Relaxed structures: P4/mmm K2PdCl4(111) on P4/mmm K2PtCl4(111)

1 cell of K2PdCl4(111) on 1 of K2PtCl4(111), with [10-1] along [01-1]; the film is strained by +0.1% and −0.4% in the plane and +0.0% along its normal. The learned potential PET-MAD placed the film on the substrate, for up to three pairs of terminations. DFT then relaxed up to 6 Å on each side of the interface, with the rest of the substrate held and the rest of the film rigid, and the same atoms of each slab alone.

The interface (48 Cl, 24 K, 6 Pd and 6 Pt atoms), relaxed in r2SCAN+rVV10:
84
Lattice="8.063 0 0 -2.033 7.8024 0 0 0 50.4" pbc="T T F"
Cl 6.69 1.055 6.574
K 4.214 0.005 8.049
Cl 1.508 1.761 7.975
Cl 4.701 5.896 7.982
Pt -1.961 7.745 7.991
K 7.082 3.722 8.05
Cl -0.469 6.593 9.351
Cl 4.654 2.632 9.719
K 2.05 1.492 11.135
K 5.1 5.441 11.139
Pt 6.088 1.526 11.162
Cl -0.552 3.355 11.156
Cl 2.643 7.49 11.156
Cl 7.514 0.424 12.613
Cl 2.651 4.183 12.805
Cl 2.651 1.258 14.274
K 0.035 3.089 14.274
Pt 4.066 3.089 14.274
Cl 5.481 4.92 14.274
K 3.05 6.99 14.274
Cl 5.481 1.995 15.742
Cl 0.618 5.754 15.934
K 3.05 0.759 17.402
Cl 0.618 2.829 17.402
Pt 2.033 4.66 17.402
K 6.064 4.66 17.402
Cl 3.448 6.491 17.402
Cl 3.448 3.566 18.871
Cl -1.415 7.325 19.063
Cl 3.441 0.265 20.531
K 1.006 2.338 20.531
Cl 6.641 4.407 20.532
Pt -0.004 6.235 20.533
K 4.022 6.24 20.532
Cl 1.407 5.144 22.006
Cl 6.612 1.123 22.187
K 3.986 0.026 23.657
Pt 8.023 0.032 23.659
Cl 1.375 1.861 23.657
K 7.011 3.939 23.658
Cl 4.577 6.004 23.658
Cl -0.659 6.742 25.126
Cl 4.569 2.702 25.307
K 1.95 1.605 26.781
Pd 5.988 1.606 26.774
Cl -0.66 3.44 26.777
K 4.971 5.513 26.781
Cl 2.537 7.577 26.779
Cl 7.405 0.511 28.243
Cl 2.548 4.265 28.441
Cl 2.556 1.333 29.899
K -0.056 3.173 29.9
Pd 3.976 3.162 29.894
Cl 5.387 4.998 29.898
K 2.948 7.06 29.902
Cl 5.41 2.054 31.335
Cl 0.51 5.839 31.593
K 2.978 0.82 33.02
Cl 0.546 2.889 33.022
Pd 1.96 4.719 33.021
K 5.989 4.719 33.021
Cl 3.372 6.551 33.023
Cl 3.411 3.6 34.452
Cl -1.489 7.385 34.71
Cl 3.406 0.294 36.141
K 0.979 2.366 36.138
Cl 6.609 4.434 36.139
Pd -0.039 6.265 36.138
K 3.99 6.264 36.138
Cl 1.411 5.145 37.569
Cl 6.607 1.128 37.827
K 4.034 0.024 39.269
Pd 8.057 0.009 39.251
Cl 1.409 1.85 39.255
K 7.028 3.896 39.271
Cl 4.602 5.976 39.251
Cl -0.59 6.69 40.676
Cl 4.567 2.708 41.075
K 1.935 1.49 42.344
K 5.075 5.561 42.345
Pd 6.077 1.537 42.412
Cl -0.591 3.394 42.427
Cl 2.599 7.518 42.419
Cl 7.532 0.414 43.818

The strained slab of P4/mmm K2PdCl4(111) alone (24 Cl, 12 K and 6 Pd atoms), relaxed in r2SCAN+rVV10:
42
Lattice="8.063 0 0 -2.033 7.8024 0 0 0 32" pbc="T T F"
Cl 4.481 2.77 6.761
Pd 5.934 1.65 8.166
K 2.016 1.693 8.233
Cl -0.689 3.47 8.154
K 4.898 5.433 8.236
Cl 2.501 7.598 8.161
Cl 7.446 0.484 9.506
Cl 2.504 4.298 9.908
Cl 2.535 1.345 11.33
K -0.094 3.163 11.306
Pd 3.956 3.179 11.329
Cl 5.372 5.017 11.329
K 2.95 7.098 11.309
Cl 5.402 2.061 12.755
Cl 0.502 5.846 13.014
K 2.97 0.827 14.441
Cl 0.538 2.896 14.442
Pd 1.952 4.726 14.442
K 5.981 4.726 14.442
Cl 3.364 6.558 14.444
Cl 3.402 3.607 15.873
Cl -1.497 7.392 16.131
Cl 3.397 0.301 17.561
K 0.97 2.373 17.558
Cl 6.601 4.441 17.56
Pd -0.047 6.271 17.559
K 3.981 6.271 17.559
Cl 1.403 5.152 18.99
Cl 6.599 1.134 19.248
K 4.025 0.031 20.689
Pd 8.049 0.016 20.672
Cl 1.4 1.857 20.676
K 7.02 3.902 20.692
Cl 4.594 5.983 20.671
Cl -0.598 6.696 22.097
Cl 4.559 2.715 22.496
K 1.927 1.497 23.765
Pd 6.069 1.544 23.833
Cl -0.599 3.401 23.847
K 5.066 5.567 23.766
Cl 2.591 7.525 23.84
Cl 7.524 0.421 25.238
